Relaxed point defects in Li2BeSi2Te2Se4 (Fdd2)

Each is one defect in a periodic cell, named by the atoms that it adds and removes. Nearby atoms may have rearranged, and its site needn't be the most stable one. Unless it was free, the lattice is the bulk crystal's, which may come from another functional.

Si in place of one Li atom (Be6Li11Se24Si13Te12, charge +3), loosely relaxed in r2SCAN:
66
Lattice="0 0 -10.0993 0 12.6199 -5.0496 12.6853 0 -5.0496" pbc="T T T"
Li 10.774 10.581 -17.675
Se 10.842 8.173 -16.728
Se 6.507 12.458 -16.512
Si 12.682 8.315 -15.4
Be 8.415 12.593 -15.379
Li 12.391 4.34 -15.169
Li 8.77 8.339 -15.162
Te 4.239 10.577 -14.304
Se 0.178 10.735 -14.197
Se 8.697 10.741 -14.129
Se 12.621 1.861 -14.039
Se 8.294 6.098 -13.963
Se 4.385 6.512 -13.953
Si 2.084 10.694 -12.992
Be 6.339 6.297 -12.884
Si 10.586 10.672 -12.837
Li 6.164 2.014 -12.728
Si 10.545 1.998 -12.704
Li 6.634 10.531 -12.61
Te 2.033 4.287 -11.77
Te 10.55 4.297 -11.712
Te 10.575 8.391 -11.737
Te 2.156 8.545 -11.695
Se 6.057 4.355 -11.621
Se 6.597 8.154 -11.619
Se 10.411 0.202 -11.391
Se 10.772 12.453 -11.443
Si 4.142 4.396 -10.401
Si 12.58 4.148 -10.254
Si 8.471 8.281 -10.317
Li 4.608 8.406 -10.068
Li 8.072 4.308 -10.015
Te 4.107 2.059 -9.183
Te 0.016 10.561 -9.195
Te 8.417 10.574 -9.214
Se 8.068 1.875 -9.085
Te 12.596 1.929 -9.094
Se 4.396 10.789 -9.098
Se 12.606 6.013 -9.003
Se 0.226 6.528 -8.973
Se 4.166 6.11 -8.948
Se 8.67 6.513 -8.933
Be 2.227 6.553 -8.118
Be 10.622 6.285 -7.88
Si 6.305 10.692 -7.805
Si 1.919 2.016 -7.703
Si 6.311 1.96 -7.656
Li 10.152 2.029 -7.54
Li 2.376 10.508 -7.534
Te 6.337 8.404 -6.701
Se 1.863 4.088 -6.616
Te 6.34 4.25 -6.623
Se 10.354 4.423 -6.596
Se 2.193 0.018 -6.478
Se 2.34 8.096 -6.544
Se 6.12 0.153 -6.367
Be 0.079 12.516 -5.431
Si 8.5 4.354 -5.261
Si 4.254 8.252 -5.273
Be 4.259 0.104 -5.196
Li 0.234 8.3 -5.074
Li 4.007 4.282 -4.989
Te 8.619 2.016 -4.245
Se 3.976 1.936 -4.001
Si 2.08 1.974 -2.728
Se 2.011 0.179 -1.371

Si in place of one Li atom (Be6Li11Se24Si13Te12, charge +2, atomic moments summing to 0.6 μB), relaxed in r2SCAN:
66
Lattice="0 0 -10.0993 0 12.6199 -5.0496 12.6853 0 -5.0496" pbc="T T T"
Li 10.8 10.578 -17.681
Se 10.856 8.18 -16.706
Se 6.518 12.467 -16.524
Be 8.442 12.596 -15.386
Li 8.761 8.34 -15.179
Li 12.361 4.314 -15.147
Te 4.228 10.561 -14.307
Se 0.203 10.736 -14.181
Se 12.435 1.864 -14.099
Se 8.697 10.729 -14.133
Se 8.298 6.109 -13.972
Se 4.401 6.493 -13.97
Be 6.35 6.303 -12.885
Si 2.102 10.696 -12.947
Si 10.478 1.969 -12.762
Si 10.583 10.658 -12.838
Li 6.104 2.039 -12.697
Li 6.633 10.559 -12.596
Te 2.068 4.261 -11.698
Te 10.528 4.269 -11.733
Te 10.584 8.389 -11.711
Te 2.168 8.514 -11.693
Se 6.102 4.398 -11.63
Se 6.58 8.167 -11.608
Se 10.749 12.439 -11.454
Se 2.217 12.603 -11.54
Se 10.4 0.193 -11.411
Si 4.21 4.356 -10.369
Si 12.585 4.225 -10.277
Si 0.021 8.295 -10.333
Si 8.464 8.283 -10.317
Li 8.128 4.289 -10.035
Li 4.58 8.378 -10.023
Te 4.337 2.002 -9.292
Te 12.639 1.982 -9.152
Te 0.023 10.546 -9.18
Te 8.422 10.569 -9.216
Se 8.217 1.869 -9.084
Se 4.398 10.802 -9.096
Se 0.197 6.506 -8.964
Se 12.571 6.029 -8.942
Se 4.1 6.071 -8.921
Se 8.659 6.515 -8.931
Be 2.146 6.318 -7.947
Be 10.604 6.294 -7.856
Si 1.932 2.054 -7.839
Si 6.309 10.702 -7.815
Si 6.399 1.972 -7.728
Li 10.249 2.041 -7.529
Li 2.388 10.539 -7.493
Te 6.351 4.261 -6.668
Te 6.313 8.417 -6.711
Se 1.841 4.258 -6.59
Se 10.34 4.428 -6.58
Se 2.331 8.082 -6.552
Se 6.129 0.193 -6.39
Be 0.021 12.568 -5.367
Be 4.216 0.101 -5.271
Si 8.474 4.352 -5.263
Si 4.23 8.238 -5.277
Li 3.993 4.282 -5.043
Li 0.261 8.298 -5.038
Te 8.489 2.025 -4.227
Se 3.961 1.941 -4.019
Si 2.08 1.989 -2.721
Se 1.975 0.22 -1.321

Si in place of one Be atom (Be5Li12Se24Si13Te12, charge +2), loosely relaxed in r2SCAN:
66
Lattice="0 0 -10.0993 0 12.6199 -5.0496 12.6853 0 -5.0496" pbc="T T T"
Li 10.718 10.562 -17.63
Se 10.804 8.187 -16.687
Se 6.525 12.415 -16.502
Li 12.366 4.377 -15.174
Li 8.728 8.324 -15.142
Te 4.25 10.573 -14.293
Se 12.452 1.901 -14.106
Se 0.224 10.728 -14.112
Se 8.694 10.745 -14.111
Se 8.292 6.095 -13.968
Se 4.399 6.519 -13.976
Be 6.344 6.308 -12.895
Si 10.596 10.551 -12.891
Si 10.454 1.955 -12.816
Si 2.223 10.672 -12.817
Li 6.064 2.039 -12.58
Li 6.614 10.585 -12.58
Te 10.578 4.26 -11.797
Te 2.095 8.371 -11.798
Te 2.084 4.276 -11.695
Te 10.599 8.355 -11.694
Se 6.092 4.434 -11.638
Se 6.59 8.187 -11.642
Se 10.7 12.436 -11.478
Se 10.405 0.197 -11.434
Se 2.278 12.43 -11.435
Si 12.677 4.331 -10.352
Si 0.002 8.284 -10.35
Be 8.449 0.001 -10.347
Si 4.236 4.356 -10.319
Si 8.446 8.258 -10.322
Li 8.147 4.268 -10.114
Li 4.532 8.349 -10.114
Te 12.678 2.035 -9.251
Te 4.231 2.071 -9.223
Te 8.443 10.538 -9.216
Te 0.005 10.578 -9.243
Se 8.216 1.875 -9.091
Se 4.463 10.746 -9.092
Se 8.628 6.485 -8.953
Se 4.063 6.128 -8.945
Se 12.505 6.066 -8.931
Se 0.185 6.545 -8.939
Be 2.132 6.316 -7.851
Be 10.556 6.298 -7.85
Si 6.33 1.976 -7.795
Si 6.347 10.648 -7.791
Li 10.287 2.143 -7.64
Li 2.395 10.479 -7.634
Li 1.961 2.062 -7.534
Te 6.322 4.252 -6.689
Te 6.354 8.372 -6.687
Se 1.878 4.431 -6.585
Se 10.321 4.438 -6.564
Se 2.36 8.179 -6.567
Se 6.158 0.212 -6.403
Be 4.233 0 -5.298
Si 12.679 0.005 -5.306
Si 8.427 4.352 -5.28
Si 4.25 8.266 -5.28
Li 0.315 8.241 -5.071
Li 3.952 4.291 -5.041
Te 8.429 2.042 -4.2
Se 3.983 1.874 -4.007
Si 2.08 2.075 -2.791
Se 1.976 0.193 -1.375

Si in place of one Be atom (Be5Li12Se24Si13Te12, charge +1, atomic moments summing to 0.6 μB), loosely relaxed in r2SCAN:
66
Lattice="0 0 -10.0993 0 12.6199 -5.0496 12.6853 0 -5.0496" pbc="T T T"
Li 10.707 10.511 -17.496
Se 10.816 8.124 -16.643
Se 6.494 12.442 -16.509
Li 12.415 4.297 -15.186
Li 8.72 8.296 -15.166
Te 12.648 10.56 -14.262
Se 12.403 1.792 -14.18
Te 4.17 10.577 -14.236
Se 8.643 10.711 -14.206
Se 8.295 6.091 -13.979
Se 4.402 6.517 -13.988
Se 0.181 10.62 -13.844
Be 6.347 6.32 -12.896
Si 10.505 10.61 -12.914
Si 10.481 1.911 -12.841
Si 2.159 10.603 -12.685
Li 6.591 10.569 -12.652
Li 6.052 2.072 -12.583
Te 10.594 4.217 -11.815
Te 2.13 4.369 -11.725
Te 10.585 8.416 -11.681
Se 6.11 4.46 -11.619
Se 6.595 8.201 -11.631
Te 2.163 8.31 -11.623
Se 10.502 12.497 -11.574
Se 10.399 0.189 -11.413
Se 2.32 12.435 -11.396
Si 12.599 12.447 -10.481
Be 8.422 0.005 -10.379
Si 4.244 4.375 -10.308
Si 0 8.248 -10.286
Si 8.451 8.271 -10.304
Li 8.18 4.273 -10.135
Li 4.564 8.361 -10.04
Te 4.231 2.078 -9.23
Te 8.459 10.54 -9.168
Se 8.209 1.879 -9.136
Se 4.475 10.786 -9.089
Se 12.504 6.084 -8.96
Se 4.089 6.12 -8.895
Se 0.17 6.483 -8.909
Se 8.633 6.486 -8.946
Si 6.344 1.967 -7.818
Be 2.13 6.318 -7.844
Be 10.571 6.275 -7.848
Si 6.34 10.666 -7.781
Li 10.318 2.161 -7.737
Li 1.896 2.014 -7.578
Li 2.39 10.561 -7.596
Te 6.363 4.255 -6.725
Te 6.331 8.394 -6.671
Se 1.882 4.422 -6.616
Se 10.341 4.407 -6.571
Se 2.347 8.195 -6.561
Se 6.213 0.189 -6.445
Be 4.289 0.036 -5.323
Si 0.007 4.337 -5.319
Si 8.449 4.332 -5.281
Si 4.225 8.293 -5.256
Li 3.987 4.336 -5.131
Li 0.317 8.319 -5.006
Te 8.41 2.04 -4.175
Te 0.081 2.08 -4.2
Se 4.09 1.967 -4.133
Si 2.216 2.153 -2.838
Se 1.923 0.292 -1.47

Li in place of one Be atom (Be11Li25Se48Si24Te24, charge -1), relaxed in r2SCAN:
132
Lattice="4.2284 0 15.1489 8.4569 12.6199 -5.0496 -8.4569 12.6199 -5.0496" pbc="T T T"
Se 0.255 23.359 -9.081
Te 2.128 20.99 -6.682
Te 2.038 16.932 -6.556
Se -1.849 20.784 -6.611
Se -2.35 17.033 -6.55
Si -4.245 16.957 -5.27
Si 0.008 20.919 -5.278
Si 4.202 16.992 -5.245
Li -0.331 16.921 -4.957
Te -4.224 10.547 -4.176
Te 4.229 10.536 -4.18
Te 4.229 14.693 -4.17
Se 0.235 10.736 -4.105
Se -0.244 14.5 -4.071
Te -4.243 14.684 -4.145
Se 4.067 18.76 -3.852
Se 0.173 19.17 -3.866
Si 2.105 10.651 -2.795
Si -2.112 14.584 -2.765
Si 6.333 14.583 -2.757
Be 2.119 18.965 -2.785
Si -6.318 10.651 -2.742
Li -1.822 10.566 -2.571
Li 1.831 14.686 -2.562
Li 2.388 23.232 -2.605
Li 6.624 10.574 -2.522
Te 2.08 8.366 -1.69
Te -2.093 16.88 -1.68
Te 2.105 4.239 -1.629
Te 6.346 16.864 -1.643
Se -2.37 4.455 -1.49
Se -1.888 8.194 -1.541
Se 1.874 17.069 -1.534
Se 2.363 20.843 -1.538
Se -6.136 12.425 -1.369
Se 2.251 12.435 -1.433
Se -2.249 12.795 -1.41
Se 6.144 12.812 -1.379
Be -4.178 12.644 -0.304
Be 4.181 12.589 -0.321
Si -0.005 8.289 -0.245
Si -0.005 16.968 -0.233
Si 4.241 20.915 -0.229
Li 4.498 8.293 -0.105
Li -0.295 4.269 0.018
Li -3.942 8.357 0.005
Li 3.942 16.884 -0.012
Li 0.272 20.953 -0.027
Se 4.389 10.658 0.844
Te 0.01 10.568 0.872
Te 8.39 10.579 0.86
Se 3.947 14.475 0.945
Se -4.389 14.578 0.851
Te -0.015 14.684 0.874
Te 8.518 14.686 0.866
Te 4.224 23.16 0.931
Se -0.24 1.866 0.997
Se -3.956 10.76 0.965
Se 4.048 6.122 1.146
Se 0.17 6.524 1.144
Se 4.399 19.124 1.133
Se -0.177 18.735 1.151
Be 2.108 6.339 2.246
Si 6.224 10.669 2.221
Be 6.33 18.919 2.243
Si -2.098 10.662 2.291
Si 2.096 14.572 2.282
Li 6.057 14.625 2.437
Si 2.117 23.159 2.358
Li 1.817 2.043 2.544
Li 2.413 10.581 2.487
Li -2.414 14.656 2.491
Te -2.105 8.382 3.405
Te 6.312 8.392 3.372
Te 2.112 16.856 3.388
Se 1.863 4.459 3.495
Se 2.354 8.204 3.53
Se -2.358 17.035 3.529
Se 6.088 17.027 3.483
Te 2.2 20.915 3.542
Se 6.291 12.399 3.563
Se 10.622 12.839 3.567
Se -1.941 12.431 3.678
Se 1.936 12.807 3.674
Li 8.457 12.615 4.746
Si -0.001 4.345 4.82
Si 4.246 8.296 4.825
Be -0.002 12.617 4.778
Si 4.222 16.931 4.809
Li 3.961 4.338 4.973
Li 0.284 8.354 5.045
Li -0.28 16.876 5.036
Li 8.176 16.902 5.003
Li 4.571 20.945 5.142
Te 4.25 10.561 5.973
Te 4.239 14.683 5.967
Se 0.242 10.738 6.052
Se -0.25 14.495 6.052
Se -0.181 6.121 6.199
Se 4.407 6.519 6.208
Se 8.722 10.576 6.165
Se 8.198 14.661 6.154
Se 4.068 18.685 6.214
Se 0.173 19.083 6.245
Si 2.231 1.948 7.274
Be 6.344 6.297 7.312
Be 2.128 18.89 7.305
Si 2.126 10.646 7.352
Si -2.135 14.581 7.353
Si 6.346 14.694 7.396
Li -1.834 10.568 7.573
Li 1.836 14.66 7.559
Li 6.689 10.587 7.663
Li 10.225 14.639 7.661
Te 2.144 4.228 8.415
Te 2.11 8.364 8.461
Se 6.605 8.149 8.605
Se -1.882 8.173 8.577
Se 2.278 12.427 8.726
Se -2.282 12.808 8.738
Se 6.166 12.874 8.736
Se 10.757 12.358 8.751
Be -4.229 12.599 9.829
Be 4.232 12.634 9.801
Si 4.209 4.322 9.873
Si 8.49 8.231 9.901
Si 0.004 8.26 9.872
Li 4.519 8.323 10.102
Te 4.2 2.054 11.019
Se 4.043 6.095 11.26
Se 0.164 6.489 11.253
Be 2.104 6.299 12.356

One Li vacancy (Be12Li23Se48Si24Te24, charge -1), relaxed in r2SCAN:
131
Lattice="4.2284 0 15.1489 8.4569 12.6199 -5.0496 -8.4569 12.6199 -5.0496" pbc="T T T"
Se 0.26 23.345 -9.096
Te 2.117 16.866 -6.682
Te 2.119 20.979 -6.689
Se -2.357 17.053 -6.559
Se -1.868 20.809 -6.573
Si 4.226 16.959 -5.263
Si 0.018 20.9 -5.274
Si -4.233 16.942 -5.238
Li -0.287 16.89 -5.042
Te -4.23 10.545 -4.154
Te 4.227 10.555 -4.161
Te 4.216 14.686 -4.15
Se 0.239 10.741 -4.051
Se -0.243 14.496 -4.056
Te -4.308 14.72 -4.052
Se 4.048 18.741 -3.893
Se 0.168 19.132 -3.882
Si -2.146 14.586 -2.774
Si 6.367 14.565 -2.781
Be 2.111 18.93 -2.794
Si -6.329 10.673 -2.714
Si 2.118 10.652 -2.748
Li -1.841 10.594 -2.524
Li 6.65 10.583 -2.53
Li 1.825 14.664 -2.532
Li 2.395 23.208 -2.535
Te 2.121 4.241 -1.624
Te 2.118 8.374 -1.631
Te 6.341 16.838 -1.641
Te -2.115 16.865 -1.645
Se -2.339 4.436 -1.497
Se -1.874 8.193 -1.532
Se -6.167 12.492 -1.45
Se 1.875 17.055 -1.522
Se 2.355 20.812 -1.526
Se 2.281 12.425 -1.368
Se -2.29 12.828 -1.366
Se 6.151 12.802 -1.38
Be -4.268 12.625 -0.314
Be 4.229 12.616 -0.278
Si 0.003 8.275 -0.223
Si -0.015 16.964 -0.232
Si 4.237 20.897 -0.224
Li 4.519 8.349 0.002
Li -3.951 8.353 -0.007
Li 3.964 16.883 -0.016
Li 0.287 20.968 0.005
Li -0.256 4.214 0.067
Te -0.006 10.56 0.885
Te 8.462 10.574 0.869
Te -0.005 14.685 0.89
Te 8.453 14.695 0.882
Se -3.996 10.747 0.986
Se 4.472 10.741 1.002
Se -4.474 14.492 0.997
Se 3.985 14.492 1.001
Se -0.193 1.85 1.059
Se 4.042 6.13 1.151
Se 0.171 6.513 1.162
Se -0.179 18.731 1.161
Se 4.401 19.123 1.157
Be 6.35 18.923 2.245
Be 2.108 6.29 2.284
Si -2.121 10.652 2.291
Si 6.359 10.655 2.297
Si 2.104 14.582 2.302
Si 2.123 23.277 2.315
Li 2.397 10.579 2.521
Li -2.416 14.658 2.52
Li 6.078 14.663 2.51
Se 1.854 4.394 3.45
Te -2.112 8.373 3.412
Te 6.349 8.376 3.418
Te 2.105 16.862 3.421
Te 2.119 20.99 3.42
Se 2.358 8.198 3.524
Se -2.362 17.049 3.53
Se 6.097 17.048 3.525
Se -1.942 12.421 3.679
Se 6.52 12.425 3.684
Se 1.938 12.81 3.687
Se 10.396 12.818 3.685
Si 0.027 4.346 4.778
Si 4.234 8.274 4.826
Be -0.004 12.614 4.784
Be 8.462 12.619 4.781
Si 4.219 16.96 4.83
Li 3.883 4.246 4.981
Li 8.174 16.881 5.046
Li 0.29 8.336 5.053
Li -0.297 16.883 5.065
Li 4.529 20.973 5.059
Te -4.226 10.554 5.947
Te 4.232 10.552 5.948
Te 4.224 14.681 5.95
Se 0.241 10.734 6.052
Se 8.703 10.741 6.053
Se -0.246 14.488 6.053
Se 8.22 14.492 6.059
Se -0.18 6.105 6.193
Se 4.402 6.487 6.188
Se 4.047 18.734 6.208
Se 0.171 19.125 6.214
Si 2.1 1.965 7.336
Be 6.334 6.3 7.3
Be 2.111 18.925 7.319
Si 2.119 10.65 7.359
Si -2.122 14.579 7.37
Si 6.337 14.584 7.357
Li -1.825 10.575 7.592
Li 6.631 10.573 7.575
Li 1.812 14.666 7.598
Li 10.293 14.664 7.603
Te 2.109 4.243 8.464
Te 2.118 8.366 8.463
Se -1.865 8.175 8.575
Se 6.581 8.181 8.573
Se 2.279 12.425 8.739
Se 10.752 12.424 8.747
Se -2.295 12.804 8.738
Se 6.162 12.805 8.729
Be 4.223 12.624 9.831
Si 4.213 4.34 9.882
Si 0.012 8.27 9.886
Si 8.463 8.274 9.877
Be -4.226 12.636 9.88
Li 4.508 8.347 10.102
Te 4.226 2.062 11
Se 4.052 6.113 11.264
Se 0.178 6.49 11.261
Be 2.114 6.303 12.367
